Relaxed point defects in In2Si2O7 (C2/m)

Each is one defect in a periodic cell, named by the atoms that it adds and removes. Nearby atoms may have rearranged, and its site needn't be the most stable one. Unless it was free, the lattice is the bulk crystal's, which may come from another functional.

P in place of one Si atom (In16O56PSi15, charge +1), loosely relaxed in r2SCAN:
88
Lattice="4.5482 0 9.1917 6.6501 8.6343 0.0077 -6.6501 8.6343 -0.0077" pbc="T T T"
In 0.018 5.976 0.002
In 0.018 11.291 0.003
O -1.978 5.666 1.005
O 4.656 5.663 1.011
O 1.338 7.291 1.007
O 1.338 9.976 1.007
O -1.978 11.601 1.005
O 4.657 11.605 1.011
O 1.262 1.266 1.062
O 1.265 16 1.064
O 0.439 4.3 1.295
O -2.897 8.633 1.289
O 3.798 8.633 1.286
O 0.439 12.968 1.295
Si -2.287 4.319 1.884
P -5.677 8.633 1.881
Si 1.034 8.634 1.887
Si -2.287 12.948 1.885
O 2.804 4.305 2.298
O -0.524 8.634 2.318
O 6.143 8.631 2.278
O 2.804 12.963 2.298
Si 1.245 4.315 2.706
Si -2.087 8.634 2.703
Si 4.543 8.633 2.719
Si 1.245 12.953 2.707
O -4.895 8.634 3.2
O -1.48 4.321 3.294
O 1.869 8.634 3.283
O -1.48 12.946 3.295
O 0.943 2.96 3.575
O 0.944 5.659 3.585
O -2.42 7.292 3.581
O 4.297 7.285 3.587
O -2.419 9.975 3.581
O 4.298 9.982 3.586
O 0.944 11.608 3.584
O 0.943 14.308 3.575
In 2.276 1.694 4.61
In -1.057 5.982 4.59
In 5.605 5.958 4.617
In 2.272 6.971 4.595
In 2.272 10.296 4.595
In -1.056 11.285 4.59
In 5.605 11.31 4.617
In 2.275 15.574 4.609
O 3.597 2.99 5.611
O 3.616 5.677 5.599
O 0.28 7.287 5.599
O 6.949 7.289 5.589
O 0.28 9.98 5.599
O 6.949 9.979 5.589
O 3.616 11.59 5.598
O 3.596 14.277 5.611
O 6.043 4.293 5.916
O 2.706 8.633 5.896
O 9.357 8.634 5.868
O 6.042 12.975 5.917
Si 3.303 4.34 6.485
Si -0.023 8.634 6.473
Si 6.649 8.634 6.471
Si 3.303 12.927 6.485
O 1.751 4.377 6.921
O -1.585 8.634 6.867
O 5.09 8.633 6.869
O 1.751 12.889 6.921
Si 6.839 4.285 7.331
Si 3.539 8.634 7.289
Si 10.158 8.634 7.291
Si 6.84 12.982 7.332
O 4.123 4.332 7.886
O 0.763 8.634 7.901
O 7.454 8.634 7.882
O 4.123 12.935 7.886
O 3.217 1.345 8.17
O 6.553 5.642 8.197
O -0.124 5.691 8.23
O 3.241 7.292 8.176
O 3.24 9.976 8.176
O -0.124 11.577 8.23
O 6.553 11.626 8.198
O 3.217 15.923 8.17
In 4.514 2.677 9.173
In 1.284 6.975 9.156
In 7.871 6.971 9.189
In 1.283 10.293 9.156
In 7.871 10.297 9.189
In 4.514 14.591 9.174

P in place of one Si atom (In16O56PSi15, charge -1), loosely relaxed in r2SCAN:
88
Lattice="4.5482 0 9.1917 6.6501 8.6343 0.0077 -6.6501 8.6343 -0.0077" pbc="T T T"
In -0.03 2.587 0.036
In 3.372 6.973 0.044
In -3.358 10.232 0.048
In 3.321 10.271 0.01
In 0.055 14.675 0.039
O 1.205 1.122 1.006
O -1.948 5.642 1.006
O 4.708 5.67 1.01
O 1.36 7.281 1.002
O 1.337 9.95 1.011
O -2.012 11.602 1.009
O 4.634 11.613 0.971
O 1.54 15.825 1.02
O 0.452 4.267 1.299
O -2.802 8.62 1.267
O 3.963 8.656 1.308
O 0.425 12.931 1.309
Si -2.297 4.303 1.875
P 7.356 8.446 1.892
Si 1.037 8.611 1.901
Si -2.274 12.967 1.867
O 2.811 4.427 2.243
O 2.794 12.956 2.3
O -0.502 8.612 2.356
Si 1.27 4.35 2.703
Si -2.073 8.604 2.701
Si 1.235 12.923 2.713
Si 4.578 8.858 2.81
O 6.105 9.491 2.889
O -4.927 8.537 3.155
O -1.476 4.293 3.271
O 1.847 8.595 3.297
O -1.514 12.961 3.303
O 0.936 5.708 3.548
O 3.911 10.173 3.529
O 1.044 3.048 3.634
O -2.388 7.266 3.586
O -2.414 9.95 3.568
O 0.893 11.582 3.582
O 0.933 14.245 3.62
O 4.368 7.462 3.668
In 2.238 1.601 4.525
In 5.607 11.181 4.469
In 2.27 15.572 4.545
In -1.054 5.924 4.598
In 5.611 5.995 4.596
In 2.297 6.984 4.589
In -1.096 11.294 4.59
In 2.193 10.315 4.675
O 3.596 2.937 5.58
O 3.61 5.632 5.57
O 0.275 7.275 5.581
O 6.954 7.277 5.623
O 0.229 9.967 5.605
O 3.584 14.253 5.587
O 6.969 9.986 5.653
O 3.614 11.559 5.687
O 9.364 8.601 5.848
O 6.041 4.304 5.925
O 2.701 8.622 5.921
O 6.03 12.874 5.858
Si 3.305 4.282 6.463
Si -0.034 8.604 6.479
Si 6.654 8.627 6.495
Si 3.316 12.927 6.512
O 1.75 4.295 6.874
O -1.588 8.582 6.89
O 5.087 8.628 6.883
O 1.75 12.878 6.928
Si 6.841 4.275 7.344
Si 3.533 8.623 7.316
Si 10.143 8.607 7.28
Si 6.831 12.913 7.271
O 4.115 4.274 7.876
O 0.796 8.622 7.869
O 7.444 8.605 7.918
O 4.124 12.986 7.92
O 3.196 1.331 8.131
O -0.103 5.65 8.103
O 3.2 15.889 8.137
O 6.57 5.626 8.226
O 3.257 7.255 8.171
O 3.23 9.948 8.22
O -0.129 11.563 8.229
O 6.539 11.592 8.196
In 4.577 5.93 9.188
In 1.268 6.939 9.166
In 4.548 11.297 9.184
